Relaxed structures from a DFT study of gaseous BMe(NEt2); name: (diethylamido)(methyl)boron

They can include metastable forms and fragments. An ion may have rearranged or come apart. Learned potentials proposed many of the starting structures.

The neutral form of BMe(NEt2) (1 B, 5 C, 13 H and 1 N atoms, doublet), relaxed in ωB97X-D3(BJ):
20
pbc="F F F"
B 0.111 0.446 -1.545
C -1.028 1.335 -2.161
H -1.875 1.531 -1.478
H -1.431 0.87 -3.076
H -0.618 2.31 -2.472
C -0.45 1.408 1.614
C -0.763 0.162 0.79
N 0.229 -0.074 -0.268
C 1.388 -0.873 0.142
C 1.099 -2.371 0.158
H -1.186 1.541 2.424
H -0.473 2.306 0.975
H 0.55 1.344 2.07
H -0.805 -0.726 1.442
H -1.757 0.254 0.33
H 1.722 -0.535 1.139
H 2.207 -0.658 -0.559
H 0.827 -2.717 -0.851
H 0.268 -2.619 0.837
H 1.985 -2.935 0.492

The cation of BMe(NEt2) (1 B, 5 C, 13 H and 1 N atoms, charge +1, singlet), relaxed in ωB97X-D3(BJ):
20
pbc="F F F"
B -0.468 -0.318 0.649
C -1.302 -0.884 1.767
H -1.501 -0.13 2.544
H -0.823 -1.77 2.214
H -2.273 -1.203 1.346
C 2.025 0.49 1.364
C 1.638 0.657 -0.097
N 0.255 0.175 -0.342
C -0.271 0.268 -1.726
C -1.691 -0.265 -1.816
H 3.05 0.853 1.526
H 1.365 1.075 2.026
H 2.004 -0.569 1.669
H 2.304 0.084 -0.759
H 1.672 1.713 -0.405
H -0.219 1.327 -2.021
H 0.415 -0.302 -2.371
H -2.057 -0.185 -2.849
H -2.381 0.314 -1.181
H -1.741 -1.331 -1.536

The anion of BMe(NEt2) (1 B, 5 C, 13 H and 1 N atoms, charge -1, singlet), relaxed in ωB97X-D3(BJ):
20
pbc="F F F"
B -1.486 -0.192 0.945
C -0.909 -0.339 2.453
H -0.235 0.494 2.753
H -1.71 -0.393 3.206
H -0.324 -1.282 2.543
C 1.479 1.507 0.388
C 0.981 0.065 0.235
N -0.448 -0.022 -0.039
C -0.771 0.086 -1.454
C -0.57 -1.223 -2.222
H 2.568 1.541 0.58
H 1.274 2.096 -0.521
H 0.961 1.998 1.225
H 1.212 -0.495 1.155
H 1.558 -0.43 -0.571
H -1.83 0.379 -1.51
H -0.173 0.893 -1.928
H 0.471 -1.585 -2.156
H -1.228 -1.995 -1.791
H -0.818 -1.102 -3.292
